Relaxed crystal structures

Er2NCl2 (P-3m1), relaxed in rev-vdW-DF2:
{"group": "P-3m1", "cell": {"a": 3.53, "c": 9.115}, "sites": [["Er", "2d", "1/3", "2/3", 0.1403], ["N", "1a", 0, 0, 0], ["Cl", "2d", "1/3", "2/3", 0.6665]]}

Th2AsN2 (P-3m1), relaxed in rev-vdW-DF2:
{"group": "P-3m1", "cell": {"a": 3.987, "c": 7.459}, "sites": [["Th", "2d", "1/3", "2/3", 0.3006], ["As", "1a", 0, 0, 0], ["N", "2d", "1/3", "2/3", 0.6226]]}

Mg2ZrN2 (P-3m1), relaxed in rev-vdW-DF2:
{"group": "P-3m1", "cell": {"a": 3.196, "c": 7.72}, "sites": [["Mg", "2d", "1/3", "2/3", 0.3277], ["Zr", "1a", 0, 0, 0], ["N", "2d", "1/3", "2/3", 0.8337]]}

Ca2Tl2N (P-3m1), relaxed in rev-vdW-DF2:
{"group": "P-3m1", "cell": {"a": 3.548, "c": 10.745}, "sites": [["Ca", "2d", "1/3", "2/3", 0.1161], ["Tl", "2d", "1/3", "2/3", 0.6237], ["N", "1a", 0, 0, 0]]}

MgZn2N2 (P-3m1), relaxed in rev-vdW-DF2:
{"group": "P-3m1", "cell": {"a": 3.322, "c": 5.773}, "sites": [["Mg", "1a", 0, 0, 0], ["Zn", "2d", "1/3", "2/3", 0.347], ["N", "2d", "1/3", "2/3", 0.769]]}

Na2ZrN2 (P-3m1), relaxed in rev-vdW-DF2:
{"group": "P-3m1", "cell": {"a": 3.337, "c": 8.843}, "sites": [["Na", "2d", "1/3", "2/3", 0.2921], ["Zr", "1a", 0, 0, 0], ["N", "2d", "1/3", "2/3", 0.8698]]}
